Relaxed structures: Pnnm PtO2(010) on C2/m Ga2O3(100)

4 cells of PtO2(010) on 3 of Ga2O3(100), with [001] along [010]; the film is strained by −3.2% and −3.6% in the plane and +4.4% along its normal. The learned potential PET-MAD placed the film on the substrate, for up to three pairs of terminations. DFT then relaxed up to 6 Å on each side of the interface, with the rest of the substrate held and the rest of the film rigid, and the same atoms of each slab alone.

The interface (48 Ga, 152 O and 40 Pt atoms), relaxed in r2SCAN+rVV10:
240
Lattice="3.0397 0 0 0 17.4209 0 0 0 60.48" pbc="T T F"
O 1.518 1.219 7.033
O 1.518 7.026 7.033
O 1.518 12.833 7.033
O 1.52 4.522 7.052
O 1.52 10.329 7.052
O 1.52 16.136 7.052
Ga 3.038 5.777 7.31
Ga 3.038 11.584 7.31
Ga 3.038 17.391 7.31
Ga 1.519 2.866 7.911
Ga 1.519 8.673 7.911
Ga 1.519 14.48 7.911
O 3.039 2.854 8.973
O 3.039 8.661 8.973
O 3.039 14.468 8.973
O 0 5.8 9.201
O 0 11.607 9.201
O 0 17.414 9.201
Ga 1.52 5.769 10.215
Ga 1.52 11.575 10.215
Ga 1.52 17.382 10.215
Ga 3.038 2.958 10.921
Ga 3.038 8.765 10.921
Ga 3.038 14.572 10.921
O 1.519 1.573 11.126
O 1.518 4.153 11.056
O 1.519 7.38 11.126
O 1.518 9.96 11.056
O 1.519 13.187 11.126
O 1.518 15.767 11.056
O 0 2.749 12.945
O 0 8.556 12.945
O 0 14.363 12.945
O 0 0.141 13.033
O 0 5.948 13.033
O 0 11.755 13.033
Ga 1.52 1.353 13.113
Ga 1.52 7.16 13.113
Ga 1.52 12.967 13.113
Ga 0 4.341 13.921
Ga 0 10.148 13.921
Ga 0 15.955 13.921
O 1.52 1.485 15.043
O 1.52 4.299 14.959
O 1.52 7.292 15.043
O 1.52 10.106 14.959
O 1.52 13.099 15.043
O 1.52 15.913 14.959
Ga 0 1.442 16.082
Ga 0 7.249 16.082
Ga 0 13.056 16.082
Ga 1.52 4.431 16.89
Ga 1.52 10.237 16.89
Ga 1.52 16.044 16.89
O 0 5.643 16.97
O 0 11.45 16.97
O 0 17.256 16.97
O 0 3.035 17.058
O 0 8.842 17.058
O 0 14.649 17.058
O 1.52 4.206 18.886
O 1.52 10.013 18.886
O 1.52 15.82 18.886
O 1.52 1.599 18.974
O 1.52 7.405 18.974
O 1.52 13.213 18.974
Ga 0 2.811 19.054
Ga 0 8.618 19.054
Ga 0 14.425 19.054
Ga 1.52 5.799 19.862
Ga 1.52 11.606 19.862
Ga 1.52 17.413 19.862
O 0 5.756 20.901
O 0 11.563 20.901
O 0 17.37 20.901
O 0 2.942 20.984
O 0 8.749 20.984
O 0 14.556 20.984
Ga 1.52 2.9 22.023
Ga 1.52 8.707 22.023
Ga 1.52 14.514 22.023
Ga 0 0.081 22.831
Ga 0 5.888 22.831
Ga 0 11.695 22.831
O 1.52 1.293 22.911
O 1.52 7.1 22.911
O 1.52 12.907 22.911
O 1.52 4.492 22.999
O 1.52 10.299 22.999
O 1.52 16.106 22.999
O 0 5.647 24.821
O 0 11.517 24.804
O 0 17.26 24.829
O 0 3.125 24.94
O 0 8.896 24.892
Ga 1.52 10.099 24.942
O 0 14.653 24.907
Ga 1.52 15.868 25.016
Ga 1.52 4.308 25.102
Ga 0 1.475 25.711
Ga 0 7.271 25.715
Ga 0 13.073 25.815
O 1.52 1.51 26.708
O 1.52 7.052 26.68
O 1.52 10.39 26.802
O 1.52 13.059 26.902
O 1.52 15.866 26.953
O 1.52 4.367 27.165
Ga 0 10.22 27.795
Ga 0 15.913 28.025
Ga 0 4.403 28.272
O 0 8.531 28.309
Ga 1.52 7.401 28.535
O 0 0.221 28.578
Ga 1.52 1.296 28.58
Ga 1.52 13.082 28.808
O 0 2.581 28.996
O 0 11.61 29.002
O 0 6.104 29.13
O 0 14.319 29.057
O 1.52 16.286 30.016
O 1.52 4.2 30.345
O 1.521 7.969 30.339
O 1.52 12.861 30.694
Pt 0 3.067 30.984
Pt 0.001 7 31.143
Pt 0 11.666 31.148
Pt 0 15.596 31.08
O 1.52 1.826 31.545
O 1.52 10.442 31.69
O 1.521 6.236 32.168
O 0 17.262 32.163
O 1.52 15.066 32.287
O 0 8.247 32.642
O 0 3.777 32.779
O 0 12.432 32.905
Pt 1.52 0.551 33.269
Pt 1.52 9.252 33.408
Pt 1.52 4.814 33.528
Pt 1.52 13.542 33.561
O 0 1.174 34.432
O 0.001 9.915 34.522
O 0 5.542 34.578
O 0 14.293 34.572
O 1.52 3.277 34.736
O 1.52 7.734 34.719
O 1.52 16.469 34.662
O 1.52 12.017 34.786
Pt 0.001 2.678 35.818
Pt 0 7.093 35.819
Pt 0 11.408 35.848
Pt 0 15.831 35.801
O 1.52 2.115 36.954
O 3.038 4.292 37.039
O 1.52 6.47 36.954
O 3.038 8.647 37.039
O 1.52 10.826 36.954
O 3.038 13.002 37.039
O 1.52 15.181 36.954
O 3.038 17.357 37.039
Pt 1.518 0.548 38.176
Pt 1.518 4.903 38.176
Pt 1.518 9.258 38.176
Pt 1.518 13.614 38.176
O 3.039 1.159 39.316
O 3.039 5.514 39.316
O 3.039 9.869 39.316
O 3.039 14.224 39.316
O 1.521 3.335 39.396
O 1.521 7.69 39.396
O 1.521 12.046 39.396
O 1.521 16.401 39.396
Pt 0.001 2.727 40.538
Pt 0.001 7.082 40.538
Pt 0.001 11.438 40.538
Pt 0.001 15.793 40.538
O 1.52 2.115 41.678
O 1.52 6.47 41.678
O 1.52 10.826 41.678
O 1.52 15.181 41.678
O 3.038 4.292 41.763
O 3.038 8.647 41.763
O 3.038 13.002 41.763
O 3.038 17.357 41.763
Pt 1.518 0.548 42.9
Pt 1.518 4.903 42.9
Pt 1.518 9.258 42.9
Pt 1.518 13.614 42.9
O 3.039 1.159 44.04
O 3.039 5.514 44.04
O 3.039 9.869 44.04
O 3.039 14.224 44.04
O 1.521 3.335 44.12
O 1.521 7.69 44.12
O 1.521 12.046 44.12
O 1.521 16.401 44.12
Pt 0.001 2.727 45.262
Pt 0.001 7.082 45.262
Pt 0.001 11.438 45.262
Pt 0.001 15.793 45.262
O 1.52 2.115 46.401
O 1.52 6.47 46.401
O 1.52 10.826 46.401
O 1.52 15.181 46.401
O 3.038 4.292 46.487
O 3.038 8.647 46.487
O 3.038 13.002 46.487
O 3.038 17.357 46.487
Pt 1.518 0.548 47.624
Pt 1.518 4.903 47.624
Pt 1.518 9.258 47.624
Pt 1.518 13.614 47.624
O 3.038 1.144 48.768
O 1.52 3.303 48.798
O 3.038 5.499 48.768
O 1.52 7.658 48.798
O 3.038 9.854 48.768
O 1.52 12.013 48.798
O 3.038 14.21 48.768
O 1.52 16.368 48.798
Pt 3.038 2.738 49.968
Pt 3.038 7.093 49.968
Pt 3.038 11.448 49.968
Pt 3.038 15.803 49.968
O 3.036 0.011 51.072
O 3.036 4.367 51.072
O 3.036 8.722 51.072
O 3.036 13.077 51.072
O 1.519 2.203 51.216
O 1.519 6.559 51.216
O 1.519 10.914 51.216
O 1.519 15.269 51.216
Pt 1.515 0.483 52.269
Pt 1.515 4.838 52.269
Pt 1.515 9.194 52.269
Pt 1.515 13.549 52.269
O 3.037 0.803 53.438
O 3.037 5.159 53.438
O 3.037 9.514 53.438
O 3.037 13.869 53.438

The strained slab of Pnnm PtO2(010) alone (80 O and 40 Pt atoms), relaxed in r2SCAN+rVV10:
120
Lattice="3.0397 0 0 0 17.4209 0 0 0 38.4" pbc="T T F"
O 1.52 2.954 7.443
O 1.52 7.309 7.444
O 1.52 11.664 7.443
O 1.52 16.019 7.443
Pt 0 2.644 8.611
Pt 0 6.999 8.611
Pt 0 11.354 8.61
Pt 0 15.709 8.611
O 3.039 4.329 9.747
O 0 8.684 9.747
O 3.038 13.04 9.747
O 3.039 17.395 9.747
O 1.52 2.152 9.806
O 1.52 6.508 9.806
O 1.52 10.863 9.806
O 1.52 15.218 9.806
Pt 1.519 0.529 10.946
Pt 1.519 4.884 10.946
Pt 1.52 9.239 10.946
Pt 1.519 13.595 10.946
O 3.039 1.098 12.101
O 3.039 5.453 12.101
O 0 9.808 12.101
O 3.038 14.163 12.101
O 1.52 3.286 12.166
O 1.52 7.641 12.166
O 1.52 11.996 12.166
O 1.52 16.351 12.166
Pt 0 2.686 13.3
Pt 0 7.041 13.3
Pt 0 11.396 13.3
Pt 0 15.751 13.3
O 1.52 2.091 14.432
O 1.52 6.447 14.432
O 1.52 10.802 14.432
O 1.52 15.157 14.432
O 3.038 4.268 14.518
O 3.038 8.623 14.518
O 3.038 12.978 14.518
O 3.038 17.334 14.518
Pt 1.518 0.524 15.655
Pt 1.518 4.879 15.655
Pt 1.518 9.234 15.655
Pt 1.518 13.59 15.655
O 3.039 1.135 16.795
O 3.039 5.49 16.795
O 3.039 9.845 16.795
O 3.039 14.2 16.795
O 1.52 3.311 16.875
O 1.52 7.666 16.875
O 1.52 12.022 16.875
O 1.52 16.377 16.875
Pt 0 2.703 18.017
Pt 0 7.059 18.017
Pt 0 11.414 18.017
Pt 0 15.769 18.017
O 1.52 2.091 19.156
O 3.038 4.268 19.241
O 1.52 6.447 19.156
O 3.038 8.623 19.241
O 1.52 10.802 19.156
O 3.038 12.978 19.241
O 1.52 15.157 19.156
O 3.038 17.334 19.241
Pt 1.518 0.524 20.379
Pt 1.518 4.879 20.379
Pt 1.518 9.234 20.379
Pt 1.518 13.59 20.379
O 3.039 1.135 21.519
O 3.039 5.49 21.519
O 3.039 9.845 21.519
O 3.039 14.2 21.519
O 1.52 3.311 21.598
O 1.52 7.666 21.598
O 1.52 12.022 21.598
O 1.52 16.377 21.598
Pt 0 2.703 22.74
Pt 0 7.059 22.74
Pt 0 11.414 22.74
Pt 0 15.769 22.74
O 1.52 2.091 23.88
O 1.52 6.447 23.88
O 1.52 10.802 23.88
O 1.52 15.157 23.88
O 3.038 4.268 23.965
O 3.038 8.623 23.965
O 3.038 12.978 23.965
O 3.038 17.334 23.965
Pt 1.518 0.524 25.103
Pt 1.518 4.879 25.103
Pt 1.518 9.234 25.103
Pt 1.518 13.59 25.103
O 3.037 1.12 26.246
O 3.037 5.475 26.246
O 3.037 9.831 26.246
O 3.037 14.186 26.246
O 1.519 3.279 26.277
O 1.519 7.634 26.277
O 1.519 11.989 26.277
O 1.519 16.344 26.277
Pt 3.038 2.714 27.446
Pt 3.038 7.069 27.446
Pt 3.038 11.424 27.446
Pt 3.038 15.78 27.446
O 3.035 4.343 28.55
O 3.035 8.698 28.55
O 3.035 13.053 28.55
O 3.035 17.408 28.55
O 1.519 2.179 28.695
O 1.519 6.535 28.695
O 1.519 10.89 28.695
O 1.519 15.245 28.695
Pt 1.514 0.459 29.747
Pt 1.514 4.814 29.747
Pt 1.514 9.17 29.747
Pt 1.514 13.525 29.747
O 3.036 0.779 30.916
O 3.036 5.135 30.916
O 3.036 9.49 30.916
O 3.036 13.845 30.916
